Relaxed structures from a DFT study of interstitial F in amorphous InGaZnO4 of low density (4.75 g/cm³)

They can include metastable forms and reference structures, such as a clean host or a free molecule. Learned potentials proposed many of the starting structures, and made any amorphous part.

A periodic cell (FGa24In24O96Zn24, charge -1), relaxed in r2SCAN:
169
Lattice="13.7735 0 0 0 13.7735 0 0 0 13.7735" pbc="T T T"
O 3.468 9.931 0.016
O 0.887 12.312 0.115
Ga 13.141 1.552 0.203
O 11.945 0.162 0.289
O 2.651 7.074 0.377
O 5.761 7.78 0.428
O 8.622 2.216 0.47
O 5.45 2.833 0.603
O 9.899 5.45 0.598
Ga 1.89 10.837 0.612
Ga 2.614 5.236 0.71
In 10.624 8.963 0.681
Ga 7.55 7.181 0.825
Zn 12.57 12.154 0.783
Zn 4.748 1.066 0.884
O 3.009 0.341 1.021
O 6.839 10.882 0.971
Zn 7.004 12.74 1.032
O 12.41 4.895 1.317
O 7.284 5.381 1.529
In 4.158 7.63 1.774
O 8.776 13.392 1.797
O 13.348 2.108 1.932
O 4.054 5.336 1.943
Zn 5.634 4.208 1.97
Ga 10.963 5.802 2.076
O 6.086 0.382 2.197
O 1.53 4.612 2.15
Ga 13.617 3.919 2.319
O 11.121 7.595 2.286
O 9.864 10.111 2.286
O 2.319 11.437 2.307
In 7.997 1.448 2.397
Zn 7.755 9.992 2.373
O 7.895 8.011 2.562
O 11.935 12.547 2.612
O 4.802 9.536 2.778
In 2.4 13.609 2.908
Zn 12.725 0.466 3.003
In 9.965 12.076 2.994
O 7.082 3.183 3.113
Zn 8.175 4.843 3.26
Ga 3.74 10.901 3.308
O 10.104 4.894 3.442
F 5.596 7.076 3.498
O 2.937 7.539 3.474
Zn 9.968 8.471 3.457
O 3.722 1.459 3.703
In 2.631 5.519 3.715
O 0.649 0.046 3.846
Ga 5.239 0.387 3.846
O 13.049 4.187 4.03
O 8.058 11.089 4.021
O 4.133 12.64 3.958
O 9.453 2.081 4.268
Ga 7.417 7.522 4.33
In 11.168 3.486 4.525
O 4.008 4.219 4.69
In 4.365 8.538 4.674
O 6.797 0.599 4.779
O 12.095 1.329 4.756
O 7.383 5.763 4.785
O 9.757 12.954 4.941
Zn 7.616 2.451 4.952
O 9.03 8.275 5.025
Zn 7.774 12.763 5.037
Ga 3.27 2.583 5.132
O 3.346 10.324 5.062
Ga 10.413 0.793 5.308
O 1.448 5.783 5.43
O 1.462 2.633 5.498
O 6.443 8.715 5.571
In 0.35 0.845 5.733
In 5.648 5.031 5.705
In 8.209 9.988 5.87
Zn 3.209 11.983 5.926
In 0.202 4.267 5.999
O 4.429 7.017 6.078
O 6.715 3.349 6.243
O 1.895 13.356 6.436
O 4.043 1.7 6.537
O 11.915 3.844 6.458
Zn 2.72 6.403 6.686
O 7.377 11.813 6.715
O 10.231 1.485 7.039
Zn 5.747 2.133 7.297
In 5.849 7.788 7.446
O 4.295 12.74 7.394
Ga 3.125 0.436 7.516
O 13.311 1.53 7.581
Ga 11.707 2.468 7.677
O 3.458 4.825 7.704
O 6.01 5.585 7.695
O 9.309 9.874 7.656
O 6.831 0.623 7.827
Ga 6.073 12.729 7.756
Zn 8.684 0.906 8.007
O 0.616 4.28 8.187
O 2.162 7.162 8.429
O 7.634 7.527 8.436
Zn 0.877 2.27 8.833
In 8.552 11.408 8.776
Ga 2.085 5.235 8.941
O 4.947 8.984 8.864
O 2.451 1.184 9.028
Ga 7.35 5.788 8.963
O 5.575 2.971 9.053
Ga 4.79 4.643 9.052
Zn 9.071 8.556 9.087
O 9.462 13.17 9.107
O 12.619 6.862 9.233
O 6.542 11.816 9.253
O 11.467 3.197 9.376
O 8.829 4.997 9.525
Zn 3.43 8.183 9.656
In 13.046 4.833 9.822
In 0.566 7.897 9.777
O 8.382 1.818 9.872
Ga 6.504 1.945 10.22
Zn 9.628 3.378 10.172
O 3.268 4.44 10.204
O 5.933 5.681 10.203
In 6.091 10.075 10.253
O 8.283 9.988 10.354
O 5.41 0.47 10.544
Ga 9.33 0.325 10.649
Zn 3.483 1.092 10.619
O 0.228 2.917 10.602
O 1.148 5.9 10.554
O 2.021 9.097 10.63
O 9.582 7.607 10.765
Zn 12.32 2.118 11
O 12.98 9.086 10.979
In 11.621 7.461 11.06
O 10.941 0.897 11.247
Zn 8.95 5.813 11.311
O 3.648 7.162 11.418
O 11.961 5.44 11.468
Ga 2.782 5.473 11.657
O 6.317 8.656 11.793
O 6.542 2.814 11.895
Zn 8.36 8.767 11.905
O 5.401 11.228 11.87
Ga 5.043 13.004 11.911
O 3.188 13.279 11.921
O 3.457 2.303 12.113
Zn 1.58 2.879 12.08
O 9.564 4.025 12.058
In 5.641 6.637 12.078
O 8.627 0.115 12.323
In 2.434 8.5 12.604
Ga 4.88 3.29 12.667
O 7.576 6.081 12.741
O 4.403 5.051 12.796
Ga 12.986 9.438 12.796
O 0.844 1.286 12.957
Zn 7.225 1.324 12.967
O 11.952 2.619 13.02
O 1.769 4.603 12.981
O 11.857 7.943 13.123
In 11.419 4.613 13.205
In 10.267 1.059 13.299
Ga 2.024 13.672 13.284
O 5.912 13.718 13.398
In 5.584 9.872 13.495
O 0.853 9.472 13.62
In 8.235 4.274 13.711
O 11.89 10.581 13.729
O 8.691 8.462 13.756

A periodic cell (FGa24In24O96Zn24, charge -1), relaxed in HSE06:
169
Lattice="13.7735 0 0 0 13.7735 0 0 0 13.7735" pbc="T T T"
O 0.884 12.305 0.092
Ga 13.13 1.552 0.215
O 11.926 0.175 0.267
O 2.642 7.094 0.385
O 5.753 7.79 0.439
O 8.623 2.225 0.451
O 5.428 2.829 0.587
O 9.927 5.433 0.603
Ga 1.877 10.835 0.603
Ga 2.558 5.268 0.743
In 10.628 8.965 0.683
Ga 7.538 7.2 0.827
Zn 12.531 12.161 0.768
Zn 4.728 1.058 0.857
O 2.986 0.34 1.028
O 6.817 10.865 0.974
Zn 6.982 12.722 1.027
O 12.42 4.899 1.325
O 7.294 5.384 1.506
In 4.151 7.618 1.779
O 8.737 13.386 1.835
O 13.338 2.107 1.939
Zn 5.632 4.233 1.908
O 4.028 5.335 1.935
Ga 10.979 5.811 2.082
O 6.048 0.372 2.177
O 1.5 4.632 2.178
In 7.941 1.436 2.349
Ga 13.598 3.911 2.345
O 11.126 7.603 2.281
O 9.881 10.126 2.283
O 2.288 11.432 2.301
Zn 7.78 9.999 2.365
O 7.894 8.015 2.563
O 11.915 12.567 2.599
O 4.745 9.528 2.784
In 2.398 13.605 2.911
Zn 12.737 0.46 3.047
In 9.964 12.089 3.007
O 7.12 3.172 3.083
Zn 8.186 4.846 3.247
Ga 3.689 10.89 3.318
O 10.116 4.92 3.45
F 5.593 7.086 3.492
O 2.939 7.516 3.481
Zn 9.991 8.495 3.464
O 3.715 1.444 3.731
In 2.617 5.515 3.733
Ga 5.226 0.367 3.835
O 0.671 0.048 3.868
O 4.112 12.627 3.947
O 8.09 11.082 4.029
O 13.033 4.169 4.053
O 9.501 2.125 4.344
Ga 7.424 7.527 4.329
In 11.149 3.523 4.568
O 6.803 0.585 4.729
O 3.985 4.223 4.709
In 4.355 8.536 4.67
O 12.126 1.303 4.802
O 7.367 5.764 4.76
Zn 7.623 2.436 4.928
O 9.766 12.981 4.937
O 9.033 8.277 5.02
Zn 7.791 12.76 5.045
O 3.319 10.308 5.07
Ga 3.264 2.576 5.15
Ga 10.439 0.804 5.34
O 1.438 5.773 5.442
O 1.456 2.626 5.519
O 6.447 8.713 5.567
In 5.647 5.029 5.685
In 0.353 0.838 5.755
In 8.21 9.981 5.866
In 0.204 4.259 6.016
Zn 3.176 11.953 5.959
O 4.423 7.04 6.081
O 6.677 3.331 6.192
O 11.925 3.845 6.481
O 1.875 13.336 6.469
O 4.023 1.697 6.562
Zn 2.711 6.421 6.692
O 7.37 11.797 6.705
O 10.255 1.463 7.081
Zn 5.749 2.125 7.29
In 5.854 7.785 7.435
O 4.294 12.729 7.394
Ga 3.118 0.418 7.527
O 13.319 1.53 7.6
O 9.313 9.883 7.642
Ga 11.72 2.465 7.697
O 3.458 4.857 7.718
O 6.015 5.584 7.66
Ga 6.074 12.715 7.749
O 6.837 0.606 7.796
Zn 8.691 0.881 8.029
O 0.626 4.29 8.203
O 2.148 7.18 8.435
O 7.66 7.508 8.37
Zn 0.884 2.268 8.85
In 8.549 11.389 8.773
Ga 7.36 5.782 8.916
O 4.976 8.959 8.88
O 2.448 1.162 9.037
O 5.599 2.986 9.041
Ga 4.797 4.652 9.042
Ga 2.09 5.252 8.954
Zn 9.076 8.541 9.062
O 9.453 13.138 9.129
O 6.546 11.791 9.235
O 12.63 6.857 9.251
O 11.481 3.209 9.387
O 8.816 4.983 9.51
Zn 3.424 8.197 9.654
In 13.069 4.84 9.837
In 0.566 7.898 9.782
O 8.379 1.797 9.881
Ga 6.498 1.942 10.211
Zn 9.626 3.372 10.164
O 3.287 4.466 10.204
O 5.945 5.719 10.158
O 8.276 9.966 10.332
In 6.098 10.071 10.259
O 5.413 0.461 10.538
Zn 3.482 1.073 10.626
O 0.238 2.928 10.614
O 1.167 5.912 10.562
O 2.012 9.092 10.637
Ga 9.336 0.309 10.656
O 9.6 7.601 10.752
Zn 12.324 2.133 11.002
O 12.974 9.08 10.977
In 11.63 7.456 11.066
O 10.936 0.917 11.236
Zn 8.946 5.81 11.288
O 3.66 7.184 11.435
O 12.005 5.45 11.491
Ga 2.82 5.485 11.665
O 6.325 8.661 11.805
O 6.534 2.798 11.881
Zn 8.371 8.752 11.899
O 5.404 11.222 11.864
Ga 5.044 12.996 11.905
O 3.193 13.28 11.938
In 5.663 6.641 12.044
O 3.458 2.312 12.096
Zn 1.583 2.887 12.101
O 9.581 4.041 12.051
O 8.649 0.111 12.332
Ga 4.882 3.293 12.65
In 2.434 8.51 12.605
O 7.583 6.084 12.727
O 4.454 5.06 12.752
Ga 12.981 9.441 12.789
Zn 7.232 1.317 12.946
O 0.839 1.296 12.98
O 11.95 2.629 13.03
O 1.807 4.618 12.987
O 11.849 7.956 13.117
In 11.441 4.622 13.21
In 10.273 1.091 13.275
Ga 2.01 13.67 13.285
O 5.916 13.715 13.384
In 5.569 9.867 13.492
O 0.847 9.469 13.611
In 8.272 4.295 13.705
O 11.877 10.577 13.715
O 8.703 8.457 13.758
O 3.459 9.949 13.764
